Relaxed structures: I-42d CuAlS2(110) on Pca21 HfO2(110)

2 cells of CuAlS2(110) on 2 of HfO2(110), with [1-10] along [1-10]; the film is strained by −3.0% and −3.6% in the plane and +3.0% along its normal. The learned potential PET-MAD placed the film on the substrate, for up to three pairs of terminations. DFT then relaxed up to 6 Å on each side of the interface, with the rest of the substrate held and the rest of the film rigid, and the same atoms of each slab alone.

The interface (20 Al, 20 Cu, 40 Hf, 80 O and 40 S atoms), relaxed in r2SCAN+rVV10:
200
Lattice="0 7.2403 0 -10.0742 0 0 0 0 50.4" pbc="T T F"
O -6.673 0.472 7.142
O -1.636 0.472 7.142
O -8.86 3.314 7.111
O -3.823 3.314 7.111
O -6.254 3.242 7.286
O -1.217 3.242 7.286
Hf -5.096 1.577 7.587
Hf -0.059 1.577 7.587
Hf -10.042 4.904 7.554
Hf -5.005 4.904 7.554
O -9.226 6.813 7.634
O -4.189 6.813 7.634
O -6.809 5.319 8.445
O -1.772 5.319 8.445
Hf -7.547 3.36 8.864
Hf -2.51 3.36 8.864
Hf -7.533 7.155 8.886
Hf -2.496 7.155 8.886
O -8.802 1.675 9.212
O -3.765 1.675 9.212
O -6.259 1.631 9.321
O -1.222 1.631 9.321
O -9.323 4.509 9.314
O -4.286 4.509 9.314
O -6.851 3.944 10.735
O -1.814 3.944 10.735
O -8.816 6.786 10.687
O -3.778 6.786 10.687
O -6.296 6.698 10.828
O -1.259 6.698 10.828
Hf -10.053 1.244 11
Hf -5.016 1.244 11
Hf -5.059 5.037 11.147
Hf -0.022 5.037 11.147
O -9.371 3.073 11.596
O -4.334 3.073 11.596
O -6.862 1.577 12.04
O -1.824 1.577 12.04
Hf -7.553 6.875 12.546
Hf -2.515 6.875 12.546
Hf -7.553 3.377 12.674
Hf -2.515 3.377 12.674
O -8.813 5.201 12.82
O -3.776 5.201 12.82
O -9.38 0.687 12.895
O -4.343 0.687 12.895
O -6.295 5.086 12.93
O -1.258 5.086 12.93
O -8.813 3.036 14.335
O -3.776 3.036 14.335
O -6.862 0.195 14.371
O -1.824 0.195 14.371
O -6.295 2.921 14.446
O -1.258 2.921 14.446
Hf -10.071 4.745 14.591
Hf -5.034 4.745 14.591
Hf -10.071 1.247 14.719
Hf -5.034 1.247 14.719
O -9.38 6.545 15.225
O -4.343 6.545 15.225
O -6.862 5.05 15.658
O -1.824 5.05 15.658
Hf -7.553 3.107 16.164
Hf -2.515 3.107 16.164
Hf -7.553 6.85 16.291
Hf -2.515 6.85 16.291
O -8.813 1.434 16.437
O -3.776 1.434 16.437
O -6.295 1.319 16.547
O -1.258 1.319 16.547
O -9.38 4.16 16.512
O -4.343 4.16 16.512
O -6.862 3.668 17.988
O -1.824 3.668 17.988
O -8.813 6.509 17.953
O -3.776 6.509 17.953
O -6.295 6.394 18.063
O -1.258 6.394 18.063
Hf -10.071 0.978 18.209
Hf -5.034 0.978 18.209
Hf -10.071 4.721 18.336
Hf -5.034 4.721 18.336
O -4.341 2.773 18.845
O -9.386 2.784 18.853
O -6.86 1.3 19.27
O -1.827 1.274 19.283
Hf -7.553 6.589 19.76
Hf -2.531 6.561 19.752
Hf -7.549 3.111 19.92
Hf -2.508 3.078 19.912
O -8.82 4.935 20.048
O -9.353 0.434 20.145
O -4.352 0.374 20.122
O -3.769 4.882 20.082
O -6.29 4.805 20.165
O -1.245 4.787 20.166
O -6.299 2.649 21.644
O -3.754 2.658 21.611
O -1.25 2.7 21.65
O -1.767 6.993 21.555
O -6.805 7.117 21.576
O -8.82 2.881 21.654
Hf -0.029 4.51 21.844
Hf -5.026 4.445 21.916
Hf -5.025 0.979 21.955
Hf -0.003 1.016 21.998
O -9.373 6.267 22.499
O -4.3 6.301 22.476
O -6.811 4.773 22.934
O -1.71 4.742 23.096
Hf -7.563 2.847 23.414
Hf -2.531 2.82 23.433
Hf -2.497 6.636 23.427
Hf -7.562 6.652 23.41
O -1.369 1.051 23.541
O -8.747 1.171 23.552
O -6.263 1.104 23.66
O -4.243 3.901 23.748
O -3.832 1.089 23.957
O -9.17 4.055 24.042
Al -5.217 0.985 25.2
Al -10.064 4.351 25.529
Cu -4.884 4.604 25.529
S -6.381 6.323 25.648
S -1.271 6.295 25.727
S -6.431 2.865 25.793
S -1.58 2.869 25.795
Cu -0.394 1.065 26.194
S -4.006 0.908 27.296
S -8.965 4.57 27.506
S -3.914 4.584 27.592
Cu -7.535 6.326 27.589
Al -2.649 6.413 27.559
S -8.855 0.932 27.671
Al -7.638 2.804 27.673
Cu -2.711 2.674 27.779
Cu -4.994 0.974 29.371
S -1.422 6.413 29.448
Al -0.082 0.948 29.511
S -6.38 2.773 29.512
Al -5.108 4.602 29.492
Cu -0.051 4.613 29.481
S -6.394 6.41 29.543
S -1.363 2.77 29.55
S -8.948 0.952 31.393
S -3.902 0.976 31.448
Cu -7.605 2.771 31.413
Al -2.595 2.777 31.419
S -8.939 4.596 31.448
S -3.911 4.572 31.393
Al -7.632 6.397 31.419
Cu -2.568 6.391 31.413
Al -5.114 0.967 33.339
Cu -0.049 0.959 33.344
S -1.383 2.786 33.311
Cu -5.086 4.579 33.344
Al -0.077 4.587 33.339
S -6.42 6.406 33.311
S -6.431 2.762 33.365
S -1.393 6.383 33.365
S -3.911 0.952 35.236
S -8.948 4.572 35.236
S -8.939 0.976 35.291
Al -7.632 2.777 35.263
Cu -2.568 2.771 35.256
S -3.902 4.596 35.291
Cu -7.605 6.391 35.256
Al -2.595 6.397 35.263
Cu -5.086 0.959 37.188
Al -0.077 0.967 37.182
S -6.42 2.786 37.155
S -1.393 2.762 37.209
Al -5.114 4.587 37.182
Cu -0.049 4.579 37.188
S -6.431 6.383 37.209
S -1.383 6.406 37.155
S -8.951 0.939 39.106
S -3.929 0.973 39.122
Cu -7.616 2.776 39.09
Al -2.597 2.754 39.095
S -8.966 4.593 39.122
S -3.914 4.559 39.106
Al -7.634 6.374 39.095
Cu -2.579 6.396 39.09
S -1.315 2.733 40.93
S -6.352 6.354 40.93
Al -5.149 1.004 41.036
S -6.408 2.84 41.021
Al -0.112 4.624 41.036
S -1.371 6.46 41.021
Cu -9.893 0.987 41.261
Cu -4.856 4.607 41.261
Cu -2.986 2.847 42.346
Cu -8.023 6.467 42.346
Al -8.13 2.613 42.416
Al -3.092 6.233 42.416
S -4.005 0.925 42.947
S -9.043 4.545 42.947
S -8.993 0.903 43.354
S -3.956 4.523 43.354

The strained slab of I-42d CuAlS2(110) alone (20 Al, 20 Cu and 40 S atoms), relaxed in r2SCAN+rVV10:
80
Lattice="0 7.2403 0 -10.0742 0 0 0 0 32" pbc="T T F"
S -1.476 2.755 6.925
S -6.514 6.375 6.925
S -6.55 2.781 7.334
S -1.513 6.401 7.334
Al -5.631 0.846 7.861
Cu -0.483 1.088 7.923
Al -0.594 4.466 7.861
Cu -5.52 4.708 7.924
Cu -2.382 2.827 9.017
Cu -7.419 6.446 9.017
S -3.917 1.071 9.267
Al -7.69 2.855 9.25
S -8.954 4.691 9.268
Al -2.653 6.475 9.25
S -8.9 0.968 9.364
S -3.863 4.588 9.364
Cu -5.13 1.003 11.206
Al -0.108 0.985 11.207
S -6.478 2.824 11.166
S -1.428 2.787 11.19
Al -5.145 4.604 11.207
Cu -0.093 4.623 11.206
S -6.465 6.407 11.19
S -1.441 6.444 11.166
S -8.977 0.989 13.092
S -3.93 1.013 13.146
Cu -7.633 2.808 13.111
Al -2.623 2.813 13.118
S -8.967 4.633 13.146
S -3.94 4.609 13.092
Al -7.661 6.434 13.118
Cu -2.596 6.428 13.111
Al -5.143 1.004 15.037
Cu -0.077 0.995 15.043
S -1.411 2.823 15.01
Cu -5.114 4.616 15.043
Al -0.106 4.624 15.037
S -6.448 6.443 15.01
S -6.459 2.799 15.064
S -1.422 6.419 15.064
S -3.94 0.989 16.935
S -8.977 4.609 16.935
S -8.967 1.013 16.99
Al -7.661 2.813 16.962
Cu -2.596 2.808 16.955
S -3.93 4.633 16.99
Cu -7.633 6.428 16.955
Al -2.623 6.434 16.962
Cu -5.114 0.995 18.887
Al -0.106 1.004 18.881
S -6.448 2.823 18.853
S -1.422 2.799 18.907
Al -5.143 4.624 18.881
Cu -0.077 4.616 18.887
S -6.459 6.419 18.907
S -1.411 6.443 18.853
S -8.98 0.976 20.805
S -3.957 1.01 20.821
Cu -7.644 2.813 20.788
Al -2.625 2.79 20.794
S -8.994 4.63 20.821
S -3.943 4.596 20.805
Al -7.663 6.411 20.794
Cu -2.607 6.433 20.788
S -1.343 2.77 22.629
S -6.38 6.39 22.629
Al -5.177 1.041 22.735
S -6.436 2.877 22.72
Al -0.14 4.661 22.735
S -1.399 6.497 22.72
Cu -9.921 1.024 22.96
Cu -4.884 4.644 22.96
Cu -3.015 2.884 24.045
Cu -8.052 6.504 24.045
Al -8.158 2.65 24.115
Al -3.121 6.27 24.115
S -4.034 0.961 24.646
S -9.071 4.582 24.646
S -9.021 0.94 25.053
S -3.984 4.56 25.053

The interface (20 Al, 20 Cu, 40 Hf, 80 O and 40 S atoms), relaxed in r2SCAN+rVV10:
200
Lattice="0 7.2403 0 -10.0742 0 0 0 0 50.4" pbc="T T F"
O -7.279 5.448 6.782
O -2.242 5.448 6.782
Hf -7.733 3.586 7.548
Hf -2.696 3.586 7.548
O -8.729 1.646 7.669
O -6.272 1.599 7.667
O -3.692 1.646 7.669
O -1.235 1.599 7.667
Hf -7.48 7.216 7.716
Hf -2.443 7.216 7.716
O -9.501 4.338 7.828
O -4.464 4.338 7.828
O -8.838 6.777 9.169
O -3.801 6.777 9.169
Hf -10.068 1.331 9.292
Hf -5.031 1.331 9.292
O -6.934 4.017 9.254
O -1.897 4.017 9.254
O -6.289 6.713 9.323
O -1.252 6.713 9.323
Hf -10.07 5.002 9.61
Hf -5.033 5.002 9.61
O -9.409 3.06 10.131
O -4.372 3.06 10.131
O -6.886 1.602 10.486
O -1.849 1.602 10.486
Hf -7.582 6.926 11.068
Hf -2.545 6.926 11.068
Hf -7.568 3.368 11.199
Hf -2.531 3.368 11.199
O -8.808 5.207 11.322
O -3.771 5.207 11.322
O -9.385 0.696 11.375
O -4.348 0.696 11.375
O -6.296 5.075 11.424
O -1.259 5.075 11.424
O -8.813 3.036 12.837
O -3.776 3.036 12.837
O -6.862 0.195 12.872
O -1.824 0.195 12.872
O -6.295 2.921 12.947
O -1.258 2.921 12.947
Hf -10.071 4.745 13.093
Hf -5.034 4.745 13.093
Hf -10.071 1.247 13.22
Hf -5.034 1.247 13.22
O -9.38 6.545 13.726
O -4.343 6.545 13.726
O -6.862 5.05 14.159
O -1.824 5.05 14.159
Hf -7.553 3.107 14.665
Hf -2.515 3.107 14.665
Hf -7.553 6.85 14.793
Hf -2.515 6.85 14.793
O -8.813 1.434 14.938
O -3.776 1.434 14.938
O -6.295 1.319 15.049
O -1.258 1.319 15.049
O -9.38 4.16 15.013
O -4.343 4.16 15.013
O -6.862 3.668 16.489
O -1.824 3.668 16.489
O -8.813 6.509 16.454
O -3.776 6.509 16.454
O -6.295 6.394 16.564
O -1.258 6.394 16.564
Hf -10.071 0.978 16.71
Hf -5.034 0.978 16.71
Hf -10.071 4.721 16.837
Hf -5.034 4.721 16.837
O -9.38 2.778 17.344
O -4.343 2.778 17.344
O -6.862 1.283 17.776
O -1.824 1.283 17.776
Hf -7.553 6.581 18.282
Hf -2.515 6.581 18.282
Hf -7.553 3.083 18.41
Hf -2.515 3.083 18.41
O -9.38 0.393 18.63
O -4.343 0.393 18.63
O -8.813 4.907 18.555
O -3.776 4.907 18.555
O -6.295 4.792 18.666
O -1.258 4.792 18.666
O -8.818 2.731 20.065
O -3.798 2.739 20.061
O -6.868 7.134 20.133
O -1.839 7.148 20.125
O -6.293 2.615 20.173
O -1.26 2.62 20.187
Hf -10.063 4.457 20.33
Hf -5.045 4.455 20.323
Hf -10.055 0.955 20.448
Hf -5.048 0.94 20.454
O -4.331 6.242 20.982
O -9.421 6.261 20.989
O -6.896 4.741 21.323
O -1.825 4.77 21.357
Hf -2.536 2.802 21.892
Hf -7.549 2.853 21.902
Hf -2.504 6.545 22.007
Hf -7.552 6.54 22.096
O -3.761 1.09 22.177
O -8.805 1.16 22.174
O -9.309 3.941 22.237
O -1.24 0.999 22.288
O -6.304 1.088 22.318
O -4.306 3.934 22.259
O -6.125 6.08 23.445
O -1.626 3.291 23.534
O -6.88 3.325 23.773
O -1.338 6.206 23.792
Hf -5.077 0.669 23.917
Hf -10.052 0.751 23.874
O -8.858 6.329 23.883
Hf -0.134 4.428 24.005
Hf -5.112 4.356 24.073
O -3.802 6.278 24.281
O -4.372 2.479 24.535
O -9.248 2.57 24.605
Al -7.686 2.781 25.472
Al -2.461 6.23 25.496
S -6.631 0.853 25.868
Cu -2.973 2.918 25.891
Cu -8.1 6.341 25.853
S -1.512 1.01 25.952
S -1.369 4.468 26.237
S -6.568 4.643 26.21
S -3.855 6.389 27.574
S -8.846 2.7 27.68
Cu -5.326 0.851 27.786
Al -0.202 1.04 27.871
S -4.054 2.748 27.928
S -9.089 6.38 27.889
Al -5.184 4.67 27.997
Cu -0.118 4.419 28.146
Cu -2.872 6.423 29.646
S -1.454 0.967 29.731
Cu -7.852 2.776 29.721
S -6.476 0.954 29.775
Al -2.772 2.755 29.772
S -6.506 4.608 29.794
Al -7.806 6.414 29.76
S -1.522 4.595 29.86
Al -5.28 0.967 31.69
Cu -0.27 0.961 31.683
S -9.01 2.787 31.718
S -3.963 2.763 31.663
Cu -5.307 4.582 31.683
Al -0.243 4.587 31.69
S -9.001 6.383 31.663
S -3.973 6.407 31.718
S -6.492 0.977 33.582
S -1.444 0.953 33.636
Al -7.798 2.778 33.609
Cu -2.789 2.769 33.615
S -6.481 4.573 33.636
S -1.455 4.597 33.582
Cu -7.826 6.39 33.615
Al -2.76 6.398 33.609
Cu -5.307 0.961 35.527
Al -0.243 0.967 35.533
S -9.001 2.763 35.507
Al -5.28 4.587 35.533
Cu -0.27 4.582 35.527
S -3.963 6.383 35.507
S -3.973 2.787 35.562
S -9.01 6.407 35.562
S -1.455 0.977 37.425
S -6.492 4.597 37.425
S -6.481 0.953 37.479
Cu -7.826 2.769 37.458
Al -2.76 2.778 37.453
S -1.444 4.573 37.479
Al -7.798 6.398 37.453
Cu -2.789 6.39 37.458
Al -5.278 0.944 39.366
Cu -0.259 0.967 39.36
S -8.983 2.784 39.393
S -3.961 2.75 39.377
Cu -5.296 4.587 39.36
Al -0.241 4.564 39.366
S -8.998 6.37 39.377
S -3.946 6.404 39.393
S -6.56 0.924 41.2
S -1.523 4.544 41.2
S -1.467 1.031 41.291
Al -7.763 2.815 41.307
S -6.504 4.651 41.291
Al -2.726 6.435 41.307
Cu -3.019 2.798 41.532
Cu -8.056 6.418 41.532
Cu -4.889 1.038 42.617
Cu -9.926 4.658 42.617
Al -9.819 0.804 42.687
Al -4.782 4.424 42.687
S -8.906 2.735 43.218
S -3.869 6.356 43.218
S -3.919 2.714 43.625
S -8.956 6.334 43.625
